Relaxed surfaces of Ga33O47 (Pm)

Miller indices refer to the conventional cell with roughly a = 5.8 Å, b = 3.0 Å, c = 49.6 Å, beta = 89.4°. A slab's termination, or an adsorbate's site, needn't be the most stable one. Unless it was free, the lattice is the bulk crystal's, which may come from another functional.

A (001) slab (66 Ga and 94 O atoms), relaxed in r2SCAN with the first 140 atoms held:
160
Lattice="3.0337 0 0 0 11.5894 0 0 0 63.4915" pbc="T T F"
O 0 2.705 12.104
O 0 8.5 12.104
O 0 0.039 12.193
O 0 5.834 12.193
Ga 1.517 1.232 12.252
Ga 1.517 7.027 12.252
Ga 0 4.262 13.153
Ga 0 10.056 13.153
O 1.517 1.404 14.189
O 1.517 4.211 14.167
O 1.517 7.199 14.189
O 1.517 10.006 14.167
Ga 0 1.372 15.247
Ga 0 7.167 15.247
Ga 1.517 4.352 16.11
O 0 5.562 16.134
Ga 1.517 10.147 16.11
O 0 11.357 16.134
O 0 2.943 16.255
O 0 8.737 16.255
O 1.517 4.128 18.089
O 1.517 9.922 18.089
O 1.517 1.511 18.198
O 1.517 7.306 18.198
Ga 0 2.715 18.27
Ga 0 8.51 18.27
Ga 1.517 5.705 19.097
Ga 1.517 11.5 19.097
O 0 5.66 20.125
O 0 11.455 20.125
O 0 2.859 20.2
O 0 8.653 20.2
Ga 1.517 2.818 21.242
Ga 1.517 8.612 21.242
Ga 0 0.002 22.067
O 1.517 1.21 22.117
Ga 0 5.797 22.067
O 1.517 7.004 22.117
O 1.517 4.396 22.232
O 1.517 10.191 22.232
O 0 5.58 24.06
O 0 11.374 24.06
O 0 2.967 24.167
Ga 1.517 4.175 24.241
O 0 8.762 24.167
Ga 1.517 9.97 24.241
Ga 0 1.364 25.06
Ga 0 7.159 25.06
O 1.517 1.321 26.091
O 1.517 7.116 26.091
O 1.517 4.313 26.171
O 1.517 10.108 26.171
Ga 0 4.272 27.211
Ga 0 10.066 27.211
Ga 1.517 1.456 28.032
Ga 1.517 7.251 28.032
O 0 2.664 28.085
O 0 8.458 28.085
O 0 0.056 28.199
O 0 5.851 28.199
O 1.517 1.24 30.027
O 1.517 7.035 30.027
O 1.517 4.422 30.133
O 1.517 10.217 30.133
Ga 0 5.631 30.208
Ga 0 11.426 30.208
Ga 1.517 2.819 31.026
Ga 1.517 8.614 31.026
O 0 2.776 32.057
O 0 5.768 32.137
O 0 8.571 32.057
O 0 11.563 32.137
Ga 1.517 5.727 33.177
Ga 1.517 11.522 33.177
Ga 0 2.911 33.998
Ga 0 8.706 33.998
O 1.517 4.119 34.052
O 1.517 9.914 34.052
O 1.517 1.512 34.165
O 1.517 7.306 34.165
O 0 2.695 35.993
O 0 8.49 35.993
O 0 0.083 36.099
O 0 5.878 36.099
Ga 1.517 1.292 36.173
Ga 1.517 7.086 36.173
Ga 0 4.275 36.992
Ga 0 10.069 36.992
O 1.517 4.231 38.023
O 1.517 10.026 38.023
O 1.517 1.428 38.103
O 1.517 7.223 38.103
Ga 0 1.387 39.143
Ga 0 7.182 39.143
Ga 1.517 4.367 39.964
O 0 5.574 40.017
Ga 1.517 10.161 39.964
O 0 11.369 40.017
O 0 2.967 40.131
O 0 8.761 40.131
O 1.517 4.151 41.959
O 1.517 9.945 41.959
O 1.517 1.538 42.065
Ga 0 2.747 42.139
O 1.517 7.333 42.065
Ga 0 8.542 42.139
Ga 1.517 5.73 42.958
Ga 1.517 11.525 42.958
O 0 5.686 43.989
O 0 11.481 43.989
O 0 2.884 44.069
O 0 8.679 44.069
Ga 1.517 2.843 45.108
Ga 1.517 8.638 45.108
Ga 0 0.028 45.93
Ga 0 5.823 45.93
O 1.517 1.235 45.983
O 1.517 7.03 45.983
O 1.517 4.421 46.098
O 1.517 10.216 46.098
O 0 5.607 47.923
O 0 11.402 47.923
O 0 2.994 48.037
O 0 8.788 48.037
Ga 1.517 4.203 48.106
Ga 1.517 9.998 48.106
Ga 0 1.39 48.927
Ga 0 7.184 48.927
O 1.517 1.337 49.959
O 1.517 4.35 50.033
O 1.517 7.132 49.959
O 1.517 10.144 50.033
Ga 0 4.308 51.074
Ga 0 10.103 51.074
Ga 1.517 1.491 51.897
O 0 2.693 51.929
Ga 1.517 7.286 51.897
O 0 8.488 51.929
O 0 0.067 52.101
O 0 5.861 52.101
Ga 0 1.607 7.329
Ga 1.517 5.724 8.897
Ga 1.517 11.535 8.963
O 1.517 9.785 9.772
O 1.517 4.041 9.886
Ga 0 2.895 10.16
Ga 0 8.66 10.183
O 1.517 1.487 10.27
O 1.517 7.313 10.255
O 1.517 1.259 53.909
O 1.517 7.116 53.893
Ga 0 11.559 54.043
Ga 0 5.663 54.089
O 1.517 4.483 54.197
O 1.517 10.38 54.39
Ga 1.517 8.634 55.042
Ga 1.517 2.84 55.138
O 0 2.533 55.997
O 0 8.397 56.035
Ga 0 6.488 56.877

A (001) slab (33 Ga and 47 O atoms), relaxed in r2SCAN with the first 66 atoms held:
80
Lattice="3.0337 0 0 0 5.7947 0 0 0 61.4629" pbc="T T F"
O 1.517 3.534 12.138
O 1.517 0.727 12.161
Ga 0 0.695 13.218
Ga 1.517 3.675 14.082
O 0 4.885 14.105
O 0 2.265 14.226
O 1.517 3.45 16.06
O 1.517 0.834 16.169
Ga 0 2.038 16.241
Ga 1.517 5.028 17.068
O 0 4.983 18.097
O 0 2.182 18.171
Ga 1.517 2.141 19.213
Ga 0 5.119 20.039
O 1.517 0.532 20.088
O 1.517 3.719 20.203
O 0 4.903 22.032
O 0 2.29 22.138
Ga 1.517 3.498 22.213
Ga 0 0.687 23.032
O 1.517 0.644 24.063
O 1.517 3.636 24.142
Ga 0 3.594 25.183
Ga 1.517 0.779 26.004
O 0 1.986 26.057
O 0 5.174 26.171
O 1.517 0.563 27.998
O 1.517 3.745 28.104
Ga 0 4.954 28.179
Ga 1.517 2.142 28.997
O 0 2.099 30.028
O 0 5.091 30.109
Ga 1.517 5.05 31.149
Ga 0 2.234 31.969
O 1.517 3.442 32.023
O 1.517 0.834 32.137
O 0 2.018 33.964
Ga 1.517 0.614 34.145
O 0 5.201 34.07
Ga 0 3.598 34.963
O 1.517 3.554 35.994
O 1.517 0.751 36.074
Ga 0 0.71 37.114
Ga 1.517 3.689 37.935
O 0 4.897 37.989
O 0 2.29 38.103
O 1.517 3.473 39.93
O 1.517 0.861 40.036
Ga 0 2.07 40.11
Ga 1.517 5.053 40.929
O 0 2.207 42.04
O 0 5.009 41.96
Ga 1.517 2.166 43.08
Ga 0 5.145 43.901
O 1.517 0.558 43.954
O 1.517 3.744 44.07
O 0 4.93 45.895
O 0 2.316 46.008
Ga 1.517 3.526 46.077
Ga 0 0.712 46.898
O 1.517 0.66 47.931
O 1.517 3.672 48.005
Ga 0 3.631 49.045
Ga 1.517 0.814 49.868
O 0 2.016 49.9
O 0 5.184 50.072
Ga 1.517 5.073 6.844
O 1.517 3.316 7.765
O 1.517 0.831 8.233
Ga 0 2.211 8.166
O 0 2.032 10.089
Ga 1.517 0.549 10.206
O 0 5.155 10.185
Ga 0 3.582 11.125
O 1.517 0.615 51.86
O 1.517 3.795 52.136
Ga 0 5.014 52.06
Ga 1.517 2.162 52.967
O 0 1.928 53.978
Ga 0 0.038 54.806

A (10-2) slab (66 Ga and 94 O atoms), relaxed in r2SCAN with the first 70 atoms held:
160
Lattice="3.0337 0 0 0 51.0472 0 0 0 25.9109" pbc="T T F"
O 1.517 1.495 11.241
O 0 7.691 11.29
O 1.517 13.837 11.312
O 0 19.978 11.333
O 1.517 26.119 11.354
O 0 32.26 11.375
O 1.517 38.404 11.396
O 0 44.587 11.41
Ga 0 4.427 11.836
Ga 1.517 10.57 11.847
Ga 0 16.71 11.868
Ga 1.517 22.851 11.889
Ga 0 28.992 11.91
Ga 1.517 35.135 11.933
Ga 0 41.302 11.971
O 1.517 5.427 12.126
O 0 11.569 12.137
Ga 1.517 47.705 12.107
O 1.517 17.71 12.158
O 0 23.85 12.179
O 1.517 29.992 12.2
O 0 36.137 12.223
O 1.517 42.321 12.255
Ga 0 1.147 12.426
Ga 1.517 7.333 12.448
Ga 0 13.475 12.468
Ga 1.517 19.616 12.488
Ga 0 25.756 12.509
Ga 1.517 31.898 12.53
Ga 0 38.045 12.547
Ga 1.517 44.243 12.554
Ga 0 49.674 12.595
O 0 3.057 13.097
O 1.517 9.229 13.141
O 0 15.371 13.163
O 1.517 21.512 13.184
O 0 27.653 13.206
O 1.517 33.795 13.227
O 0 39.946 13.253
O 1.517 46.135 13.316
O 1.517 1.05 13.881
O 0 7.173 13.854
O 1.517 13.313 13.873
O 0 19.454 13.894
O 1.517 25.594 13.915
O 0 31.736 13.937
O 1.517 37.881 13.962
O 0 44.032 14.02
Ga 1.517 2.912 14.529
Ga 0 9.056 14.542
Ga 1.517 15.197 14.563
Ga 0 21.338 14.583
Ga 1.517 27.479 14.604
Ga 0 33.618 14.626
O 0 49.707 14.634
Ga 1.517 39.748 14.656
Ga 0 45.85 14.67
O 1.517 4.83 14.845
O 0 10.973 14.876
O 1.517 17.114 14.898
O 0 23.255 14.919
O 1.517 29.395 14.94
O 0 35.536 14.96
O 1.517 41.668 14.986
Ga 0 5.82 15.144
Ga 1.517 50.687 15.112
Ga 1.517 11.964 15.167
Ga 0 18.105 15.188
Ga 1.517 24.245 15.208
Ga 0 30.385 15.23
Ga 0 1.968 6.796
Ga 0 43.384 7.863
O 1.517 3.008 8.084
O 1.517 42.292 8.068
O 0 8.905 8.236
O 1.517 14.945 8.291
O 0 21.029 8.323
O 1.517 27.116 8.345
O 0 33.163 8.36
O 1.517 39.094 8.425
O 0 45.054 8.408
O 0 0.806 8.651
O 1.517 6.393 8.982
O 0 12.392 9.008
O 1.517 18.466 9.035
Ga 1.517 4.544 9.053
Ga 0 10.497 9.062
Ga 1.517 16.547 9.093
Ga 0 22.631 9.121
O 0 24.56 9.064
O 1.517 30.637 9.104
Ga 1.517 40.711 9.114
Ga 1.517 28.708 9.151
Ga 0 34.724 9.2
O 0 36.634 9.189
Ga 1.517 1.455 9.397
Ga 0 7.51 9.372
Ga 1.517 13.513 9.393
Ga 0 19.586 9.417
Ga 1.517 25.676 9.445
Ga 0 31.741 9.483
Ga 1.517 37.721 9.554
Ga 0 45.813 10.015
O 0 4.116 10.051
O 1.517 10.213 10.1
O 0 16.33 10.128
O 1.517 22.445 10.156
O 0 28.544 10.187
O 1.517 34.579 10.244
O 0 40.977 10.173
O 1.517 46.85 10.41
Ga 1.517 36.481 15.151
Ga 0 42.606 15.176
O 0 2.639 15.691
O 1.517 8.881 15.793
O 0 15.027 15.818
O 1.517 21.137 15.838
O 1.517 45.891 15.836
O 0 27.264 15.857
O 1.517 33.395 15.866
O 0 39.509 15.87
O 1.517 0.413 16.788
O 1.517 12.622 16.824
O 0 6.244 16.918
O 0 18.651 16.886
O 1.517 24.744 16.921
O 0 30.855 16.949
O 1.517 36.932 16.893
O 0 43.054 16.919
Ga 0 1.506 17.156
Ga 1.517 9.542 17.61
Ga 0 15.521 17.679
Ga 1.517 21.573 17.713
Ga 0 27.661 17.741
Ga 1.517 33.754 17.761
Ga 0 39.811 17.769
Ga 0 12.527 17.882
Ga 1.517 18.534 17.939
Ga 0 36.769 17.943
Ga 1.517 6.541 17.979
O 0 10.623 17.975
Ga 0 24.604 17.972
Ga 1.517 30.695 18
Ga 1.517 42.806 17.978
Ga 1.517 45.886 17.96
O 1.517 16.616 18.065
O 0 22.683 18.097
O 1.517 28.777 18.125
O 0 34.862 18.127
O 1.517 40.911 18.122
O 1.517 8.139 18.704
O 0 2.248 18.756
O 0 14.064 18.754
O 1.517 20.104 18.772
O 0 26.187 18.792
O 1.517 32.282 18.814
O 0 38.333 18.798
O 1.517 44.318 18.897
O 1.517 4.986 19.057
Ga 0 3.912 19.347

A (113) slab (132 Ga and 188 O atoms), relaxed in r2SCAN with the first 137 atoms held:
320
Lattice="6.5408 0 0 -1.7195 50.1537 0 0 0 26.2737" pbc="T T F"
O 2.041 12.132 10.949
O -0.446 20.239 10.9
Ga 4.223 16.15 11.001
O -1.108 34.316 11.017
Ga 2.872 21.341 11.097
O 3.147 42.424 11.074
O 4.862 4.141 11.195
O 4.031 18.135 11.21
O 1.547 26.236 11.16
Ga 2.785 0.821 11.308
Ga -0.326 22.147 11.261
O 0.885 40.313 11.278
O -1.414 48.482 11.338
Ga 4.609 6.157 11.376
Ga 4.865 27.339 11.358
O 3.54 32.234 11.421
O 0.287 10.197 11.451
O -0.518 24.133 11.471
Ga 1.667 28.144 11.522
O 2.881 46.291 11.537
Ga 1.456 7.037 11.576
Ga 0.317 33.337 11.619
Ga 0.086 12.204 11.658
O 2.279 16.206 11.713
O 1.475 30.131 11.731
O -1.008 38.232 11.682
O 4.762 8.059 11.754
Ga 3.438 13.014 11.828
Ga 3.66 34.142 11.783
Ga 2.083 18.207 11.922
Ga 2.31 39.334 11.88
O 0.976 44.234 11.939
O 0.213 14.1 12.022
O 4.271 22.205 11.974
O 3.468 36.128 11.992
Ga -0.888 40.14 12.045
O 4.531 0.165 12.131
O 2.849 5.976 12.148
Ga 5.43 19.01 12.088
Ga 4.311 45.33 12.145
Ga 4.076 24.205 12.183
O -0.277 28.202 12.234
O 0.541 3.562 12.281
O 2.205 20.103 12.283
Ga 0.882 25.007 12.349
O -1.078 42.124 12.254
Ga 1.112 46.138 12.309
O 4.857 12.011 12.423
Ga -0.472 30.202 12.444
O 4.198 26.101 12.544
O 1.716 34.2 12.495
O 0.952 48.091 12.53
O 2.608 9.889 12.632
Ga 2.875 31.004 12.61
O 0.309 18.012 12.684
Ga 1.521 36.199 12.705
O -0.35 32.099 12.805
O 3.708 40.199 12.756
Ga 2.081 2.618 12.949
O 4.589 15.905 12.89
O 2.302 24.01 12.945
Ga 4.868 37.002 12.871
O 0.708 7.835 13.037
Ga 3.515 42.198 12.966
O -0.853 46.234 13.016
Ga 5.383 3.786 13.148
O 1.643 38.096 13.066
Ga 0.319 43.003 13.132
Ga 4.03 8.898 13.231
O 0.04 21.905 13.151
O 4.295 30.007 13.206
Ga -1.024 48.238 13.239
O 2.695 13.826 13.294
O 3.645 44.091 13.331
O 5.211 5.698 13.356
Ga 0.833 9.745 13.402
O 2.033 27.903 13.412
Ga 2.31 49.041 13.398
Ga 6.014 14.925 13.492
O -0.253 36.005 13.467
O 0.634 11.716 13.605
O 4.688 19.823 13.555
Ga 2.816 15.735 13.657
O 4.026 33.901 13.673
O 1.74 42.009 13.729
O 3.455 3.726 13.85
Ga 1.465 20.926 13.753
O 0.14 25.821 13.816
O 2.624 17.719 13.865
Ga 4.808 21.732 13.917
O -0.522 39.897 13.934
Ga 1.378 0.406 13.963
Ga 3.202 5.742 14.032
Ga 3.458 26.924 14.013
O 3.72 48.067 13.993
O 5.421 9.781 14.106
O 4.616 23.718 14.126
O 2.133 31.818 14.077
Ga 0.049 6.622 14.231
Ga 0.26 27.729 14.178
O 1.474 45.876 14.193
Ga 5.219 11.788 14.313
Ga -1.09 32.921 14.274
O 4.125 37.816 14.338
O 3.355 7.643 14.41
O 0.872 15.79 14.368
O 0.068 29.715 14.387
Ga 2.253 33.726 14.439
Ga 2.031 12.599 14.483
Ga 0.903 38.918 14.535
Ga 0.676 17.791 14.577
O 2.864 21.789 14.629
O 2.061 35.713 14.648
O -0.431 43.819 14.595
O 5.347 13.685 14.677
Ga 4.023 18.594 14.743
Ga 4.246 39.724 14.7
O 1.442 5.561 14.803
Ga 2.669 23.789 14.838
Ga 2.904 44.915 14.801
O 1.405 49.903 14.786
O 5.675 3.147 14.936
O 0.798 19.688 14.938
O 4.857 27.787 14.89
O 4.055 41.709 14.909
Ga -0.525 24.592 15.004
Ga -0.295 45.722 14.965
O 3.45 11.596 15.078
Ga 4.662 29.787 15.099
O 2.79 25.686 15.199
O 0.309 33.785 15.151
O -0.455 47.676 15.185
O 1.201 9.474 15.288
O 5.443 17.596 15.34
Ga 1.468 30.589 15.265
Ga 0.114 35.784 15.36
O 2.301 39.783 15.412
O 3.038 4.399 7.012
O 5.366 10.89 7.271
O 0.805 16.867 7.526
O 3.218 8.927 7.585
O 5.129 14.927 7.847
O 2.802 22.863 7.784
Ga 1.545 4.756 7.936
Ga 5.634 1.37 7.99
Ga 4.448 3.864 8.034
O 6.116 4.864 8.034
O 4.798 28.859 8.045
Ga 0.119 10.063 8.067
Ga 3.73 10.608 8.123
O 0.572 20.929 8.118
O 1.422 6.581 8.244
Ga 2.125 16.059 8.305
O 0.248 34.84 8.284
O 3.365 12.498 8.352
Ga 5.71 16.586 8.38
O 2.559 26.93 8.38
O 2.238 40.846 8.54
O 5.362 18.5 8.617
Ga 4.126 22.056 8.558
Ga 1.167 22.584 8.642
O 4.517 32.926 8.617
Ga 6.138 6.665 8.847
Ga 2.884 7.635 8.762
O 1.601 10.729 8.808
Ga -0.419 28.049 8.817
O 4.276 46.719 8.76
O 0.815 24.5 8.874
Ga 3.163 28.581 8.904
O 0.001 38.902 8.873
O 6.114 8.564 9.017
Ga 4.822 13.565 8.972
O 3.585 16.756 9.064
O 2.806 30.495 9.135
Ga 1.572 34.039 9.069
Ga 5.147 34.572 9.131
Ga 1.64 12.677 9.156
Ga 0.274 19.561 9.243
O 1.975 44.858 9.175
O 1.589 14.583 9.272
O 5.577 22.757 9.33
Ga 3.55 40.04 9.336
O 4.289 6.51 9.428
Ga 3.633 18.683 9.411
O 4.796 36.49 9.386
Ga 0.598 40.556 9.388
O 3.599 20.589 9.54
Ga 2.266 25.558 9.503
O 5.947 0.662 9.583
O 1.638 3.816 9.581
O 1.025 28.754 9.596
Ga -0.938 45.968 9.589
Ga 2.639 46.506 9.645
O -0.245 12.582 9.7
Ga 5.627 24.68 9.673
O 0.25 42.47 9.655
O 5.591 26.586 9.801
Ga 4.255 31.56 9.758
Ga 1.077 30.676 9.933
O 3.008 34.755 9.854
O 2.325 48.403 9.863
O 4.008 10.315 10.03
O 1.753 18.595 9.962
Ga -0.294 37.548 10.018
Ga 3.424 2.963 10.133
O 1.047 32.582 10.063
O 5.014 40.733 10.093
O 3.746 24.596 10.223
Ga 3.068 36.669 10.189
O -0.544 16.331 10.287
O 3.039 38.577 10.325
Ga 1.713 43.487 10.313
O 2.095 8.253 10.367
O 0.461 46.752 10.371
O 1.452 22.34 10.548
O -0.804 30.601 10.483
Ga 5.058 42.633 10.456
Ga 0.173 4.168 10.607
Ga 5.418 9.313 10.597
O 4.065 14.244 10.603
O 5.004 44.527 10.593
Ga 3.699 49.428 10.632
O 0.054 6.096 10.707
O 1.186 36.595 10.75
Ga 0.519 48.669 10.702
Ga 2.239 10.123 10.754
Ga 0.869 15.323 10.838
O 3.446 28.34 10.81
O 0.891 23.583 15.549
O 4.828 31.681 15.496
Ga 3.473 36.594 15.52
O 3.155 15.327 15.611
Ga 2.103 41.799 15.609
Ga 0.725 2.402 15.67
O 5.853 7.464 15.734
O 4.322 45.782 15.674
Ga 3.837 3.29 15.777
O 3.996 5.167 15.756
O 2.888 29.587 15.812
O 0.275 37.681 15.757
Ga -1.068 42.563 15.754
Ga 4.121 48.198 15.824
Ga 5.828 9.315 15.903
O 5.142 21.321 15.877
Ga 2.662 8.428 16.021
O 1.304 13.355 16.038
O 2.209 43.668 15.991
Ga 0.925 48.641 16.034
O 0.592 27.327 16.136
O 4.884 35.584 16.073
Ga 1.273 15.263 16.171
O 5.871 11.197 16.253
Ga 4.635 14.379 16.341
O 3.293 19.344 16.3
O 0.337 41.563 16.33
Ga 3.261 21.251 16.428
O 2.59 33.326 16.397
O 1.952 3.563 16.542
O 1.33 17.172 16.506
Ga 0.082 20.367 16.602
O 5.288 25.338 16.561
Ga 0.125 0.209 16.744
Ga 1.533 5.433 16.733
O 4.081 9.462 16.717
Ga 5.253 27.246 16.688
O 4.584 39.338 16.661
O 2.403 47.725 16.664
Ga 4.934 6.233 16.846
O 3.312 23.17 16.764
O 0.757 31.332 16.832
Ga 2.071 26.368 16.858
Ga 0.707 33.239 16.949
Ga 3.719 11.375 16.972
Ga 0.767 11.914 17.04
O -0.456 15.432 16.977
O 5.303 29.166 17.034
O 2.727 6.914 17.123
Ga 4.067 32.364 17.13
O 2.757 37.329 17.087
O 0.037 45.472 17.069
Ga 5.729 17.352 17.228
O 1.531 21.429 17.226
Ga 2.702 39.233 17.202
Ga 2.766 17.888 17.293
O 0.755 35.167 17.293
O 4.787 43.299 17.333
Ga -0.488 38.347 17.39
O 4.354 13.015 17.484
Ga 1.174 23.343 17.456
Ga 4.756 23.876 17.543
O 3.523 27.424 17.484
Ga 4.676 45.193 17.451
O -0.032 49.23 17.518
O -0.115 5.526 17.563
O 2.732 41.182 17.556
Ga 1.413 44.23 17.613
O -0.182 18.997 17.741
Ga 3.172 29.34 17.72
O 2.081 11.093 17.825
Ga 0.215 29.865 17.804
O -1.018 33.42 17.754
O 1.777 24.994 17.98
Ga 5.169 35.329 17.983
O 0.983 39.391 18.016
O 4.088 17.079 18.074
Ga 2.218 35.854 18.053
Ga 0.6 41.267 18.244
O 2.907 45.207 18.179
O -0.461 23.063 18.313
O 3.764 30.993 18.251
Ga 4.233 41.811 18.287
Ga 2.696 47.019 18.384
O 4.641 46.984 18.447
O -0.802 36.989 18.515
Ga -0.223 47.668 18.488
O 1.537 29.051 18.575
O 3.532 35.04 18.835
O 1.061 42.948 18.792
O -1.036 40.958 19.089
O 1.259 47.363 19.407
